Relaxed structures from a DFT study of interstitial H near the interface of amorphous HfO2 on amorphous InGa3Zn2O8

They can include metastable forms and reference structures, such as a clean host or a free molecule. Learned potentials proposed many of the starting structures, and made any amorphous part.

A periodic cell (Ga60HHf80In20O320Zn40, charge -1), relaxed in HSE06:
521
Lattice="11 11 0 -11 11 0 0 0 25.96" pbc="T T T"
O -4.73 8.386 0.032
O 6.312 8.376 0.011
Ga 0.871 4.864 0.168
Ga 0.867 15.817 0.193
O 0.629 1.332 0.38
O 0.629 12.308 0.377
Ga -9.2 9.316 0.564
Ga 1.825 9.348 0.556
O 4.335 10.967 0.638
O 4.522 5.729 0.721
O -6.741 10.976 0.67
O 0.513 8.076 0.825
O 4.506 16.738 0.75
O 0.573 18.977 0.808
O -0.721 5.853 0.942
O -7.553 8.446 0.921
O 3.466 8.444 0.884
Zn -6.248 12.881 0.976
Zn 4.759 12.87 0.973
O -0.734 16.809 0.967
In -1.264 2.442 1.096
In -1.274 13.411 1.083
O -3.296 9.939 1.34
O 7.703 9.964 1.324
O 1.828 5.504 1.661
O -3.82 5.853 1.723
Zn -3.723 11.834 1.714
Zn 7.279 11.853 1.709
O 1.827 16.472 1.685
O -3.81 16.834 1.707
Zn 7.084 7.941 1.779
Zn -3.929 7.956 1.8
In -1.218 9.793 1.837
In 9.767 9.817 1.845
O -9.987 10.338 1.935
O 1.044 10.353 1.947
Ga -6.515 9.76 2.095
Ga 4.516 9.767 2.073
Ga -9.61 12.278 2.128
Ga 1.397 12.274 2.125
O -4.793 13.6 2.145
O 6.205 13.619 2.146
Zn -5.3 15.564 2.076
Zn 5.692 15.575 2.079
O -7.86 13.017 2.179
O 3.15 13.004 2.177
Ga 0.513 6.768 2.258
Ga 0.509 17.739 2.273
O -1.964 18.781 2.341
O 0.582 3.013 2.397
In 3.478 6.756 2.41
O -1.977 7.767 2.363
O 0.585 14 2.393
Ga -2.101 5.621 2.541
O -1.652 11.842 2.468
O 9.344 11.867 2.478
O -2.103 14.694 2.55
Ga -2.1 16.58 2.529
In 3.457 17.752 2.456
O -2.097 3.732 2.552
Zn 2.61 3.835 2.691
Zn 2.623 14.819 2.704
O -5.793 8.068 2.873
O 5.222 8.068 2.853
O -5.242 11.037 2.987
O 5.775 11.05 2.987
O 1.735 7.844 3.123
O 1.706 18.832 3.157
O 4.219 4.907 3.361
O 4.22 15.901 3.38
O -0.398 5.788 3.547
O -7.679 10.16 3.467
O 3.353 10.155 3.456
Zn -3.458 13.858 3.622
Zn 7.54 13.891 3.612
O -0.41 16.764 3.559
Ga -9.508 9.645 3.724
Ga 1.527 9.646 3.721
Zn -6.966 12.003 3.698
Zn 4.049 12 3.702
Ga 0.155 4.06 3.885
Ga 0.159 15.04 3.885
O -0.717 9.633 3.981
O -0.72 20.641 3.987
O -9.838 11.745 4.067
O 1.175 11.739 4.079
O -2.802 6.043 4.316
O -2.819 17.04 4.286
In -1.961 7.957 4.505
Ga -4.262 10.645 4.469
Ga 6.744 10.643 4.47
In -0.913 11.778 4.5
In 10.08 11.797 4.502
In -1.965 18.949 4.484
O 1.89 4.26 4.561
O 1.89 15.247 4.571
Ga -5.565 7.872 4.717
Ga 5.427 7.87 4.703
O -3.915 8.881 4.687
O 7.083 8.877 4.68
O 3.468 6.895 4.881
O -2.978 11.956 4.937
O 8.022 11.955 4.946
O 3.466 17.892 4.887
O -0.757 2.962 5.043
O -0.761 13.944 5.036
Ga 3.45 5.053 5.147
O -4.403 14.563 5.092
O 6.608 14.57 5.101
Ga 3.445 16.048 5.159
O -7.319 12.948 5.279
O 3.689 12.949 5.28
Ga -3.788 16.19 5.548
Ga -3.781 5.194 5.572
O 1.606 9.287 5.572
O 1.599 20.306 5.578
O -5.098 6.442 5.728
O 5.896 6.438 5.711
O -5.133 11.242 5.971
O 5.867 11.237 5.972
In -9.108 12.253 6.011
In 1.899 12.257 6.015
Ga 2.752 8.016 6.123
Ga 2.748 19.031 6.113
Zn -5.939 13.9 6.172
Zn 5.064 13.908 6.17
O -6.44 8.7 6.328
O 4.561 8.693 6.324
O -1.277 18.897 6.438
O -1.275 7.901 6.458
O -0.203 0.333 6.55
O -0.198 11.325 6.556
Zn 0.015 9.32 6.683
Zn -0.003 20.325 6.671
Ga -0.561 3.401 6.811
O 4.062 4.528 6.822
Ga -3.549 12.106 6.763
Ga 7.449 12.103 6.761
Ga -0.571 14.396 6.801
O 4.07 15.536 6.828
Ga -6.272 10.387 7.1
Ga 4.726 10.377 7.094
O 1.041 2.634 7.322
O -0.465 5.144 7.299
O -3.057 5.185 7.292
O 1.037 13.642 7.31
O -0.473 16.143 7.282
O -3.06 16.184 7.265
Zn -5.357 7.245 7.419
Zn 5.654 7.237 7.407
O -7.986 11.011 7.378
O 3.015 11.004 7.38
O -1.915 2.331 7.59
Ga -1.884 6.616 7.625
O -4.68 13.32 7.575
O -1.919 13.321 7.581
O 6.324 13.322 7.571
Ga -1.891 17.616 7.609
O 2.029 7.436 7.705
O 2.027 18.444 7.692
O -2.694 10.766 7.786
O 8.306 10.767 7.788
O -3.607 7.656 8.224
O 7.403 7.651 8.208
Ga -1.08 11.636 8.207
Ga 9.916 11.645 8.201
Zn 0.908 5.909 8.293
Zn 0.905 16.91 8.262
O -5.226 10.405 8.589
O 5.777 10.384 8.582
In -3.322 3.609 8.71
O 0.395 9.828 8.659
In -3.322 14.616 8.688
O 0.388 20.836 8.652
Ga 4.198 4.68 8.754
Ga -3.566 9.424 8.844
Ga 7.441 9.411 8.839
Ga 4.197 15.688 8.762
O -6.47 6.678 8.894
O 4.529 6.676 8.874
Ga -8.813 10.358 8.894
Ga 2.189 10.365 8.906
Zn 1.772 2.675 9.026
Zn 1.741 13.683 9.023
O -7.235 13.886 9.149
O 3.748 13.897 9.123
O -0.817 6.903 9.216
Zn -5.512 12.532 9.187
Zn 5.499 12.511 9.155
O -0.813 17.911 9.196
Ga 2.838 7.405 9.438
Ga 2.829 18.41 9.424
O -5.008 15.655 9.527
O 5.992 15.651 9.538
O 2.365 5.475 9.594
O -7.554 9.193 9.562
O 3.439 9.193 9.582
O 2.348 16.49 9.573
Ga -0.289 8.721 10.02
O -9.049 11.793 9.973
O 1.945 11.811 9.968
O -1.079 11.999 10.04
O 9.904 12.003 10.036
Ga -0.291 19.711 10.002
O -2.07 9.344 10.115
O 8.931 9.335 10.119
O -3.831 13.086 10.119
O 7.169 13.06 10.113
In -4.672 6.645 10.177
In 6.305 6.64 10.182
O -2.152 15.182 10.434
O -2.191 4.171 10.494
O -4.592 8.841 10.468
O 6.409 8.825 10.46
O 1.326 7.845 10.586
O 1.329 18.864 10.578
Ga -1.468 5.875 10.686
Ga -6.153 9.881 10.675
Ga 4.861 9.889 10.662
O 4.816 11.704 10.72
Ga -1.454 16.877 10.666
O 1.114 3.166 10.764
O -6.178 11.698 10.762
O 1.101 14.193 10.756
Ga 8.303 11.923 11.004
Ga -2.68 11.965 11.005
Zn -10.512 11.477 11.147
In 3.358 13.064 11.137
O -2.868 17.868 11.146
O -2.86 6.888 11.164
Zn 0.511 11.501 11.182
In -7.67 13.012 11.189
Ga 1.836 4.833 11.408
Ga 1.829 15.863 11.392
Zn -3.693 14.513 11.619
O 3.521 4.025 11.704
O -0.045 5.332 11.677
Ga -3.068 8.843 11.664
Ga 7.931 8.808 11.667
Zn 7.229 14.442 11.662
O 3.518 15.085 11.656
O -0.034 16.374 11.685
O 0.085 9.629 11.825
O 0.085 20.631 11.827
O -5.803 6.622 11.908
O 5.08 6.667 11.862
In -0.709 3.138 12.042
In -0.65 14.141 12.098
O -3.334 10.729 12.191
O 7.649 10.683 12.184
O -6.511 9.338 12.374
O 4.539 9.412 12.387
Ga 4.727 5.054 12.535
Ga 1.137 8.05 12.479
O -2.558 13.113 12.499
O 8.398 13.061 12.508
Ga 1.143 19.083 12.475
Ga 4.763 16.023 12.554
O 2.075 6.32 12.793
O 2.094 17.38 12.795
O 0.049 1.303 12.857
O -8.124 11.996 12.936
O 2.917 12.07 12.876
O 0.122 12.313 12.916
O -4.784 15.106 13.004
O 6.037 14.822 13.056
Zn -5.295 8.054 13.2
Zn 5.681 8.065 13.173
O 1.242 3.751 13.348
O 1.274 14.801 13.332
O -0.412 7.44 13.392
O 7.591 8.234 13.352
O -3.397 8.292 13.352
Zn -0.623 10.438 13.449
O -0.407 18.476 13.399
Zn 10.394 10.418 13.465
Zn -7.525 10.238 13.633
Zn 3.412 10.282 13.56
O -1.37 4.227 13.756
Hf 0.188 5.537 13.85
O -1.299 15.251 13.794
Hf 0.234 16.587 13.86
O 2.153 8.63 13.994
O 2.109 19.662 14.041
Hf 1.641 2.005 14.108
Hf -3.568 11.831 14.095
Hf 7.41 11.797 14.082
Hf 1.796 13.091 14.128
O 4.271 16.307 14.342
O 4.251 5.237 14.363
Zn -2.058 7.569 14.528
Zn -2.043 18.553 14.531
Hf 3.142 6.933 14.704
O -2.118 10.695 14.721
O 8.907 10.689 14.702
Hf 3.17 17.965 14.684
O -5.227 13.048 14.755
O 4.933 7.863 14.947
O 5.724 12.831 14.906
O -6.102 7.994 14.964
O 0.335 10.52 15.113
O -10.564 10.679 15.101
Hf -5.33 15.027 15.088
Hf 5.333 14.792 15.17
O 1.602 5.698 15.321
O 6.194 10.447 15.262
O -4.892 10.634 15.281
O -2.421 13.149 15.32
O 8.502 13.125 15.309
O 1.64 16.751 15.342
O 3.086 10.822 15.388
O 3.203 13.904 15.42
O -7.746 10.656 15.515
O -7.894 13.545 15.504
O -3.941 4.891 15.6
O -1.016 5.946 15.579
O -3.727 16.061 15.628
O -0.936 16.986 15.606
Hf -2.086 4.141 15.718
O 0.535 2.063 15.796
O 0.702 12.951 15.816
Hf -1.895 15.133 15.785
O -3.074 7.905 16.137
Hf -0.996 11.808 16.095
Hf 9.939 11.849 16.093
Hf -6.389 11.998 16.123
Hf -9.427 9.447 16.164
Hf 1.584 9.447 16.173
O -2.959 18.931 16.174
Hf 4.749 11.554 16.296
Hf 6.174 8.698 16.405
Hf -4.862 8.86 16.439
O 2.7 7.68 16.579
O 2.709 18.686 16.603
O -0.037 8.078 16.753
O -0.008 19.13 16.779
O -0.019 15.064 16.941
O -0.077 4.086 16.986
Hf 0.621 6.162 17.035
Hf 1.928 14.036 17.149
O -5.595 14.917 17.08
Hf 0.662 17.22 17.069
Hf 1.827 2.978 17.167
O 5.307 14.95 17.172
O 4.695 9.727 17.461
O -1.065 10.374 17.522
O 9.948 10.405 17.529
O 5.508 7.111 17.571
O -5.544 7.168 17.552
O -5.073 12.169 17.64
O -2.588 4.303 17.683
O 6.052 12.123 17.742
O -2.524 15.236 17.707
Hf -4.235 5.566 17.821
Hf -1.902 8.458 17.75
O 1.931 10.324 17.837
O 3.536 12.792 17.814
Hf -1.91 19.509 17.834
O -1.459 1.868 17.861
O -6.117 9.692 17.924
O -8.897 10.123 17.898
O -1.384 12.814 17.875
O -7.526 12.854 17.9
Hf -4.136 16.54 17.864
O 2.123 4.831 17.979
O -3.588 9.623 17.958
O 2.163 15.867 18.01
O 7.322 9.558 18.07
Hf -7.326 8.045 18.449
Hf 3.749 8.038 18.535
O 1.027 1.769 18.602
O -2.805 6.821 18.688
O 1.114 13.007 18.671
O -2.759 17.797 18.699
Hf -5.737 13.793 18.84
Hf -0.959 3.677 18.85
O -0.259 5.779 18.885
Hf 5.28 13.761 18.85
Hf -0.86 14.608 18.868
O -0.236 16.722 18.879
O 1.711 7.551 19.018
O 1.664 18.499 19.01
Hf -4.645 10.887 19.238
Hf 10.154 11.488 19.232
Hf -1.026 11.383 19.277
Hf -8.344 11.48 19.338
Hf 2.6 11.566 19.32
Hf 6.557 10.982 19.402
O -0.878 8.444 19.548
O -4.888 15.678 19.478
O 6.107 15.693 19.489
O 3.801 6.296 19.643
O -0.855 19.382 19.589
O 3.848 17.418 19.684
O -4.102 13.041 19.812
Hf 1.769 5.64 19.909
H 5.1 8.434 19.858
O 6.962 13.064 19.87
Hf 1.776 16.615 19.934
O 3.077 9.548 20.029
O -6.4 11.903 20.009
O 4.636 11.905 19.996
O -7.758 9.39 20.106
O -2.71 10.781 20.149
O -2.147 4.538 20.239
O -10.21 10.761 20.186
O 8.495 10.788 20.156
O 0.69 10.852 20.193
O -2.126 15.474 20.221
O 0.72 3.918 20.303
Hf -1.551 6.516 20.428
O 4.172 14.406 20.44
O 0.687 14.942 20.407
Hf -1.528 17.445 20.44
O -1.135 2.115 20.456
Hf 0.972 8.81 20.498
O -1.172 13.07 20.456
O -6.812 14.405 20.464
Hf 0.964 19.752 20.545
O -4.899 9.715 20.966
O -8.656 12.612 21.148
Hf 4.724 5.291 21.215
O 6.298 9.942 21.184
O 2.347 12.617 21.168
Hf 4.733 16.293 21.197
O 0.407 6.817 21.255
O -2.958 7.682 21.337
Hf -3.383 14.249 21.253
Hf 7.627 14.3 21.302
O 0.418 17.76 21.278
O -2.908 18.672 21.325
Hf 0.552 2.336 21.533
Hf 0.529 13.277 21.526
Hf 4.423 9.045 21.685
O 2.638 5.575 21.752
Hf -2.941 9.618 21.838
O 2.665 16.576 21.756
Hf -6.658 9.015 21.886
O -0.785 9.488 21.941
Hf 8.23 9.607 21.88
O -4.376 4.906 22.023
O -5.721 7.159 22.037
O 5.317 7.15 22.02
Hf -6.803 12.988 22.019
Hf 4.201 12.977 22.014
O -4.363 15.87 22
O -0.624 20.457 21.991
O 2.326 8.42 22.091
O 2.278 19.404 22.174
O -1.861 16.66 22.436
O -1.876 5.699 22.454
O -6.811 10.938 22.537
O 4.17 10.935 22.478
O -4.79 13.116 22.505
O 6.22 13.167 22.52
O -2.333 13.812 22.941
O -6.775 14.956 22.917
O 4.229 14.958 22.91
Hf -3.74 17.646 22.923
O -2.304 2.829 22.951
Hf -3.769 6.667 22.952
O 0.458 3.493 23.142
Hf 1.651 6.786 23.051
Hf 1.624 17.724 23.088
O 0.447 0.948 23.244
O 0.422 11.91 23.244
O 0.45 14.433 23.153
O -3.809 8.69 23.523
O -2.373 10.765 23.511
O 7.366 8.644 23.556
O 8.764 10.741 23.553
Hf -0.382 10.154 23.736
Hf -0.242 21.139 23.805
Hf -1.355 4.401 23.886
O 4.361 8.9 23.948
Hf -1.367 15.366 23.893
O 0.332 8.224 23.953
O -6.741 8.907 24.036
O -7.847 12.694 24.048
O 3.184 12.689 24.026
O 0.336 19.157 23.997
O 3.113 6.365 24.4
Hf -3.906 13.174 24.39
Hf 7.098 13.203 24.404
O 3.107 17.336 24.418
O 0.322 5.805 24.504
O -5.204 5.954 24.492
O 5.812 5.95 24.469
Hf 3.954 10.811 24.508
O 0.317 16.754 24.529
Hf -7.091 10.845 24.567
Hf 1.258 2.199 24.668
O -2.5 6.548 24.723
O -4.959 11.291 24.7
O 6.11 11.291 24.653
Hf 1.279 13.155 24.663
O -2.467 17.433 24.708
Hf 4.144 4.489 24.796
Hf 4.137 15.467 24.783
O -9.116 10.252 24.96
O 1.979 10.272 24.965
O -2.972 3.926 25.069
O -2.967 14.859 25.1
Hf -3.52 9.951 25.174
Hf 7.537 9.951 25.162
Hf 4.662 7.469 25.307
Hf -6.369 7.438 25.366
Hf -0.797 7.362 25.381
O -5.588 13.994 25.4
O 5.422 13.998 25.408
Hf -0.809 18.323 25.412
O -0.328 3.509 25.542
O 2.33 3.83 25.472
O -1.417 9.399 25.507
O -0.327 14.47 25.543
O 2.333 14.797 25.48
O -1.354 20.383 25.565
Zn -3.781 5.484 25.82
Zn -3.791 16.439 25.805
O -2.814 12.238 25.891
O 8.208 12.299 25.905
